Relaxed point defects in CsYSe2 (P63/mmc)

Each is one defect in a periodic cell, named by the atoms that it adds and removes. Nearby atoms may have rearranged, and its site needn't be the most stable one. Unless it was free, the lattice is the bulk crystal's, which may come from another functional.

Cs in place of one Se atom (Cs15Se27Y14, charge +2, atomic moments summing to 0.5 μB), relaxed in r2SCAN:
56
Lattice="8.4851 7.3483 0 -2.1213 11.0225 0 0 0 16.6976" pbc="T T T"
Y 0.013 7.346 0.024
Y 4.247 7.362 0.02
Y 2.117 11.016 0.015
Y 4.244 14.697 0.034
Se 0.016 4.874 1.519
Se 6.389 8.596 1.515
Se -0.022 12.249 1.515
Se 4.242 4.921 1.555
Se 2.128 8.574 1.561
Se 4.233 12.228 1.554
Se 6.391 15.921 1.554
Cs 2.023 13.521 4.045
Cs -0.001 2.45 4.119
Cs 2.078 6.148 4.142
Cs 6.463 6.191 4.054
Cs 4.253 9.736 4.135
Cs 0.057 9.828 4.138
Cs 6.374 13.372 4.052
Se 3.967 12.368 6.647
Se 4.496 5.083 6.661
Se 6.415 15.64 6.661
Se 2.137 8.574 6.842
Se 0.011 4.754 6.93
Se -0.139 12.307 6.927
Se 6.5 8.665 6.954
Y 2.537 3.879 8.024
Y 5.943 11.238 8.04
Y 6.374 17.912 8.043
Y 0.063 7.247 8.371
Y 4.305 7.444 8.379
Y 2.008 11.02 8.378
Y 4.24 14.694 8.392
Se 2.164 6.005 9.878
Se 6.462 6.176 9.9
Se -0.11 9.792 9.896
Se 4.277 9.868 9.899
Se 6.392 13.332 9.877
Se 2.046 13.507 9.89
Cs 0.002 2.568 10.011
Cs 2.125 8.568 12.515
Cs 4.275 4.883 12.564
Cs 4.241 12.278 12.554
Cs 6.336 15.885 12.565
Cs 6.204 8.482 12.75
Cs 0.161 12.14 12.742
Cs 0.012 5.124 12.781
Se 0.002 2.455 15.063
Se 0.005 9.762 15.149
Se 2.154 6.148 15.16
Se 6.36 6.104 15.173
Se 4.214 9.811 15.15
Se 2.141 13.477 15.171
Se 6.346 13.489 15.18
Y 2.135 3.683 16.686
Y -2.115 11.011 16.68
Y 6.355 11.029 16.684

Cs in place of one Y atom (Cs15Se28Y13, charge -1, atomic moments summing to 0.6 μB), relaxed in r2SCAN:
56
Lattice="8.4851 7.3483 0 -2.1213 11.0225 0 0 0 16.6976" pbc="T T T"
Y 4.232 7.369 0.004
Y 6.346 11.05 0.034
Y 2.18 3.676 0.063
Se 4.265 12.298 1.53
Se 0.029 4.877 1.581
Se 4.282 4.959 1.572
Se 2.064 8.554 1.558
Se 6.037 8.773 1.718
Se 0.35 12.411 1.733
Se 6.331 15.536 1.674
Cs 0.021 2.403 4.108
Cs 6.39 6.172 4.117
Cs -0.048 9.792 4.114
Cs 2.132 6.123 4.152
Cs 4.058 9.907 4.21
Cs 6.378 13.295 4.238
Cs 2.302 13.587 4.219
Se 0.018 4.88 6.803
Se 4.255 4.924 6.805
Se 2.1 8.569 6.802
Se 6.37 8.589 6.786
Se 0.013 12.234 6.784
Se 6.35 15.92 6.787
Se 4.246 12.249 6.86
Y -0.001 0.001 8.347
Y 2.128 3.659 8.33
Y -0.016 7.351 8.335
Y 4.252 7.363 8.334
Y 2.111 11.01 8.36
Y 6.378 11.021 8.359
Y 4.234 14.714 8.364
Se 2.116 6.124 9.833
Se 0.013 2.453 9.907
Se 6.35 6.138 9.91
Se -0.007 9.783 9.908
Se 4.263 9.804 9.893
Se 2.108 13.448 9.889
Se 6.344 13.492 9.891
Cs 4.06 4.785 12.476
Cs -0.015 5.078 12.456
Cs 2.305 8.465 12.484
Cs 4.23 12.249 12.542
Cs 6.411 8.58 12.58
Cs -0.027 12.2 12.577
Cs 6.341 15.969 12.587
Se 0.032 2.837 15.019
Se 6.013 5.961 14.961
Se 0.326 9.6 14.976
Se 4.299 9.818 15.136
Se 2.081 13.413 15.122
Se 6.333 13.496 15.113
Se 2.098 6.075 15.164
Y 4.183 14.696 16.632
Cs -0.001 0.001 16.695
Y 0.017 7.323 16.661
Y 2.132 11.003 16.691

Y in place of one Se atom (Cs14Se27Y15, charge +1, atomic moments summing to 1.2 μB), relaxed in r2SCAN:
56
Lattice="8.4851 7.3483 0 -2.1213 11.0225 0 0 0 16.6976" pbc="T T T"
Y 0 0.007 0.027
Y 2.128 3.693 0.005
Y 0.007 7.347 0.004
Y 4.23 7.35 0.026
Y 6.365 11.028 0.019
Y 4.269 14.708 0.044
Y 2.107 11.035 0.052
Se 0.022 4.905 1.535
Se 4.232 4.912 1.558
Se 2.117 8.562 1.561
Se 6.359 8.585 1.559
Se 4.247 12.248 1.561
Se 0.002 12.273 1.566
Se 6.385 15.918 1.573
Cs 0.012 2.493 4.101
Cs 6.335 6.115 4.09
Cs 0.029 9.792 4.095
Cs 4.169 9.831 4.135
Cs 6.386 13.351 4.101
Cs 2.194 13.531 4.141
Cs 2.119 6.137 4.178
Se 6.359 15.7 6.629
Se 6.28 8.649 6.661
Se 0.098 12.325 6.668
Se 4.264 4.941 6.849
Se 2.091 8.619 6.832
Se 4.259 12.265 6.827
Se 0.016 4.897 6.86
Y 6.371 18.253 7.673
Y 2.149 3.704 8.323
Y -0.004 7.343 8.338
Y 4.223 7.423 8.326
Y 6.372 11.033 8.331
Y 2.137 11.079 8.34
Y 4.251 14.686 8.34
Se 6.494 6.303 9.797
Se -0.133 9.983 9.812
Se 2.113 6.158 9.883
Se 4.282 9.815 9.918
Se 2.098 13.5 9.918
Se 6.37 13.503 9.888
Y -0.014 0.9 10.489
Cs 4.287 4.947 12.529
Cs 2.04 8.619 12.526
Cs 0.009 4.915 12.552
Cs 4.282 12.266 12.554
Cs 6.356 15.869 12.627
Cs 6.128 8.62 12.837
Cs 0.225 12.31 12.827
Se 2.134 6.138 15.135
Se -0.004 2.449 15.156
Se 6.362 6.12 15.191
Se -0.004 9.803 15.184
Se 4.183 9.831 15.201
Se 2.171 13.507 15.207
Se 6.364 13.465 15.177

Y in place of one Se atom (Cs14Se27Y15, charge +3, atomic moments summing to 1.1 μB), loosely relaxed in r2SCAN:
56
Lattice="8.4851 7.3483 0 -2.1213 11.0225 0 0 0 16.6976" pbc="T T T"
Y 2.138 3.659 0.018
Y 6.383 11.021 0.023
Y 4.27 14.693 0.008
Y 0.028 7.345 0.052
Se 4.304 4.928 1.51
Se 2.159 8.613 1.529
Se 6.373 8.581 1.531
Se -0.008 12.226 1.537
Se 0.044 4.889 1.587
Se 4.245 12.253 1.559
Se 6.405 15.908 1.564
Cs 1.977 13.61 3.946
Cs 6.553 6.209 3.996
Cs 2.34 6.274 3.991
Cs -0.012 2.424 4.058
Cs 0.09 9.842 4.104
Cs 4.292 9.817 4.064
Cs 6.382 13.412 4.101
Se 0.503 4.942 6.562
Se 3.703 12.424 6.639
Se 4.713 5.192 6.683
Se 6.48 15.825 6.783
Se 2.252 8.654 6.908
Se -0.358 12.4 7.139
Se 6.485 8.827 7.249
Y 2.874 3.798 8.025
Y 0.161 7.267 8.22
Y 5.184 10.995 8.325
Y 4.409 14.681 8.328
Y 4.244 7.32 8.526
Y 1.728 10.994 8.491
Y 6.293 18.037 8.479
Y -0.196 3.396 8.669
Se 6.57 13.009 9.633
Se 2.069 5.803 9.828
Se 2.329 13.433 9.905
Se 6.328 5.992 10.01
Se -0.123 9.57 9.997
Se 3.809 9.641 10.165
Cs 6.37 8.56 12.642
Cs 0.017 12.217 12.609
Cs 0.02 4.864 12.75
Cs 4.218 4.855 12.668
Cs 1.97 8.418 12.75
Cs 4.291 12.248 12.687
Cs 6.323 15.813 12.687
Se 6.377 6.118 15.144
Se 4.252 9.8 15.139
Se 0.014 2.438 15.159
Se 2.125 6.089 15.205
Se -0.014 9.79 15.167
Se 2.136 13.467 15.158
Se 6.403 13.457 15.194
Y 4.265 7.362 16.674
Y -2.113 11.008 16.689
Y 2.134 11.028 16.685

Y in place of one Se atom (Cs14Se27Y15, charge +5), relaxed in r2SCAN:
56
Lattice="8.4851 7.3483 0 -2.1213 11.0225 0 0 0 16.6976" pbc="T T T"
Y 2.115 3.67 0.009
Y 8.46 7.358 0.025
Y 6.354 11.029 0.019
Y 4.224 7.369 0.072
Se 0.015 4.894 1.534
Se 2.04 8.562 1.527
Se -0.026 12.223 1.535
Se 4.159 12.265 1.47
Se 6.342 15.907 1.539
Se 4.225 4.935 1.565
Se 6.344 8.62 1.604
Cs 6.262 13.303 3.787
Cs 3.92 9.94 3.912
Cs 1.97 13.583 3.898
Cs 0.065 2.492 3.991
Cs 6.432 6.168 4.01
Cs -0.067 9.78 3.978
Cs 2.037 6.189 4.056
Se 6.037 9.093 6.419
Se 4.414 5.133 6.757
Se 3.489 12.574 6.776
Se 6.55 14.898 6.767
Se 1.785 8.682 7.076
Se -0.351 12.254 7.44
Se 0.114 4.353 7.525
Y 5.84 11.878 7.762
Y 4.199 7.592 8.141
Y -1.188 9.792 8.081
Y 2.696 3.815 8.388
Y 7.6 9.15 8.51
Y 4.237 14.891 8.455
Y 2.203 11.04 8.742
Y 0.258 6.891 8.812
Se 6.939 6.596 9.368
Se 4.842 9.986 9.692
Se 2.599 6.098 10.008
Se 6.248 13.543 10.019
Se 2.261 13.545 10.122
Se 0.278 9.487 10.278
Cs -0.021 12.231 12.744
Cs 6.278 15.953 12.733
Cs 0.02 4.929 12.756
Cs 4.336 4.892 12.821
Cs 2.311 8.495 12.836
Cs 6.35 8.545 12.797
Cs 4.273 12.185 12.76
Se -0.037 9.784 15.138
Se -0.021 2.455 15.16
Se 2.121 6.102 15.2
Se 6.338 6.166 15.22
Se 4.258 9.792 15.221
Se 2.091 13.462 15.165
Se 6.34 13.475 15.163
Y -0.032 7.342 16.68
Y 2.069 11.006 16.668
Y 4.211 14.713 16.695

Y in place of one Se atom (Cs14Se27Y15, charge -1, atomic moments summing to 1.3 μB), relaxed in r2SCAN:
56
Lattice="8.4851 7.3483 0 -2.1213 11.0225 0 0 0 16.6976" pbc="T T T"
Y 2.124 3.66 0.032
Y 0.005 7.364 0.049
Y 4.275 7.362 0.032
Y 6.363 11.02 0.032
Y 4.218 14.706 0.038
Se 0.001 12.225 1.549
Se 0.007 4.899 1.576
Se 4.24 4.915 1.582
Se 2.132 8.573 1.56
Se 6.389 8.578 1.565
Se 4.24 12.24 1.575
Se 6.377 15.924 1.555
Cs 6.455 6.108 4.119
Cs 4.203 9.748 4.147
Cs 2.081 13.466 4.089
Cs -0.007 2.44 4.185
Cs 2.089 6.088 4.205
Cs 0.019 9.737 4.155
Cs 6.398 13.443 4.207
Se 4.405 4.929 6.63
Se 4.097 12.289 6.636
Se 6.31 8.448 6.713
Se 0.028 12.112 6.699
Se 2.113 8.502 6.759
Se 6.402 15.922 6.785
Se 0 4.741 7
Y 2.466 3.537 8.055
Y 6.026 10.88 8.071
Y 4.211 7.238 8.304
Y -0.002 7.341 8.337
Y 8.463 7.383 8.325
Y 2.073 10.934 8.323
Y 4.328 14.659 8.306
Se 2.12 5.972 9.877
Se 6.367 6.087 9.889
Se 4.193 9.694 9.871
Se -0.026 9.76 9.918
Se 6.367 13.325 9.862
Se 2.183 13.396 9.865
Y 0.009 3.991 10.034
Cs 4.243 4.845 12.502
Cs 2.141 8.541 12.507
Cs 6.385 8.557 12.492
Cs -0.007 12.244 12.493
Cs 4.263 12.181 12.51
Cs 6.319 15.906 12.502
Cs 0.001 5.215 12.96
Se -0.001 9.771 15.135
Se -0.001 2.467 15.158
Se 2.181 6.139 15.224
Se 6.366 6.115 15.155
Se 4.252 9.79 15.151
Se 2.119 13.467 15.155
Se 6.307 13.494 15.219
Y 0.007 0.006 16.686
Y 2.13 11.017 16.692

Y in place of one Se atom (Cs14Se27Y15, charge +2, atomic moments summing to 0.4 μB), loosely relaxed in r2SCAN:
56
Lattice="8.4851 7.3483 0 -2.1213 11.0225 0 0 0 16.6976" pbc="T T T"
Y 2.136 3.656 0.019
Y 6.379 11.021 0.024
Y 4.269 14.69 0.012
Y 0.024 7.342 0.054
Se 4.303 4.922 1.518
Se 2.159 8.609 1.534
Se 6.373 8.578 1.535
Se -0.012 12.225 1.541
Se 0.043 4.887 1.592
Se 4.24 12.25 1.565
Se 6.402 15.909 1.572
Cs 2.354 6.279 4.029
Cs 1.957 13.613 4.001
Cs -0.018 2.435 4.112
Cs 6.556 6.217 4.053
Cs 0.097 9.847 4.145
Cs 4.305 9.821 4.114
Cs 6.38 13.425 4.138
Se 0.465 4.994 6.541
Se 3.773 12.435 6.621
Se 4.663 5.157 6.687
Se 6.486 15.861 6.763
Se 2.253 8.648 6.888
Se -0.31 12.369 7.078
Se 6.477 8.813 7.221
Y 2.834 3.748 8.093
Y 0.144 7.277 8.241
Y 4.426 14.683 8.3
Y 5.195 10.979 8.394
Y 4.262 7.311 8.496
Y 1.793 10.984 8.467
Y 6.298 18.083 8.458
Y -0.224 3.449 8.661
Se 6.544 13.095 9.658
Se 2.064 5.845 9.838
Se 2.369 13.406 9.916
Se 6.342 5.994 10.002
Se -0.112 9.613 9.988
Se 3.797 9.579 10.198
Cs 4.216 4.857 12.625
Cs 6.368 8.542 12.599
Cs 0.014 12.216 12.561
Cs 6.317 15.802 12.628
Cs 0.014 4.844 12.699
Cs 1.933 8.397 12.716
Cs 4.3 12.222 12.659
Se 6.376 6.109 15.141
Se 4.246 9.791 15.138
Se 0.01 2.434 15.158
Se 2.121 6.085 15.201
Se -0.017 9.787 15.165
Se 2.136 13.464 15.153
Se 6.402 13.458 15.187
Y 4.264 7.355 16.675
Y -2.116 11.003 16.689
Y 2.132 11.025 16.687

Y in place of one Se atom (Cs14Se27Y15, charge +4, atomic moments summing to 0.7 μB), relaxed in r2SCAN:
56
Lattice="8.4851 7.3483 0 -2.1213 11.0225 0 0 0 16.6976" pbc="T T T"
Y 2.109 3.677 0.008
Y 8.455 7.357 0.033
Y 6.346 11.035 0.024
Y 4.209 14.712 0.011
Y 4.215 7.365 0.076
Se 0.006 4.898 1.54
Se 2.042 8.568 1.539
Se -0.033 12.232 1.541
Se 4.164 12.272 1.499
Se 4.215 4.924 1.574
Se 6.339 8.617 1.602
Se 6.349 15.901 1.551
Cs 6.275 13.282 3.895
Cs 0.046 2.491 4.033
Cs 6.431 6.136 4.037
Cs -0.065 9.796 4.049
Cs 3.943 9.927 3.972
Cs 1.949 13.571 3.97
Cs 2.033 6.182 4.097
Se 6.064 8.928 6.438
Se 4.398 5.068 6.749
Se 3.688 12.515 6.721
Se 6.561 15.169 6.72
Se 1.95 8.639 6.975
Se -0.251 12.269 7.332
Se 0.108 4.415 7.383
Y 5.89 11.717 7.99
Y 4.253 7.53 8.202
Y -1.422 9.98 8.231
Y 2.637 3.819 8.381
Y 4.257 14.861 8.4
Y 7.667 9.118 8.496
Y 0.265 7.002 8.632
Y 2.192 11.013 8.594
Se 6.743 6.548 9.565
Se 4.703 9.908 9.772
Se 2.483 6.084 10.011
Se 2.264 13.514 10.047
Se 6.313 13.6 10
Se 0.308 9.527 10.212
Cs 0.018 4.944 12.717
Cs -0.002 12.236 12.72
Cs 4.275 12.2 12.716
Cs 6.3 15.967 12.711
Cs 4.355 4.897 12.758
Cs 2.308 8.507 12.785
Cs 6.343 8.555 12.79
Se -0.033 9.794 15.146
Se -0.024 2.458 15.158
Se 2.121 6.109 15.186
Se 6.332 6.162 15.22
Se 4.245 9.798 15.222
Se 2.092 13.47 15.163
Se 6.336 13.481 15.163
Y -0.031 7.345 16.687
Y 2.071 11.016 16.684

Y in place of one Cs atom (Cs13Se28Y15, charge +1, atomic moments summing to 0.5 μB), loosely relaxed in r2SCAN:
56
Lattice="8.4851 7.3483 0 -2.1213 11.0225 0 0 0 16.6976" pbc="T T T"
Y 6.346 18.339 0.014
Y 2.113 3.566 0.134
Y 6.366 10.915 0.13
Se 4.278 4.847 1.534
Se 2.115 8.528 1.509
Se 4.227 12.216 1.542
Se 6.379 15.87 1.506
Se 6.377 8.459 1.619
Se -0.013 12.134 1.609
Se 0.002 4.414 2.082
Cs 6.403 6.074 4.136
Cs 2.272 6.226 4.124
Cs 0.005 9.736 4.128
Cs 4.244 9.828 4.127
Cs 2.096 13.478 4.137
Cs 6.225 13.559 4.135
Y -0.002 2.809 4.649
Se 0.005 4.869 6.579
Se 6.51 8.687 6.595
Se -0.148 12.36 6.601
Se 4.271 4.948 6.772
Se 2.132 8.626 6.771
Se 4.22 12.294 6.772
Se 6.372 15.959 6.79
Y -0.004 0.066 8.281
Y 2.148 3.722 8.298
Y 4.255 7.384 8.285
Y 0.004 7.456 8.312
Y 2.124 11.066 8.285
Y 6.334 11.073 8.294
Y 4.247 14.745 8.327
Se -0.005 2.519 9.816
Se 2.109 6.163 9.807
Se 4.25 9.831 9.821
Se 2.088 13.492 9.838
Se 6.407 13.492 9.83
Se 6.355 6.194 9.855
Se 0.008 9.863 9.851
Cs 0.002 4.889 12.542
Cs 4.198 4.911 12.532
Cs 2.162 8.555 12.524
Cs 6.396 8.602 12.531
Cs -0.032 12.28 12.524
Cs 4.248 12.252 12.549
Cs 6.358 15.891 12.503
Se 6.364 6.077 15.117
Se -0.004 9.777 15.096
Se -0.004 2.436 15.225
Se 2.063 6.018 15.24
Se 4.272 9.755 15.165
Se 2.089 13.43 15.159
Se 6.428 13.366 15.225
Y 0.006 7.435 16.63
Y 4.248 7.291 16.694
Y 2.132 10.995 16.695
Y 4.25 14.639 16.666
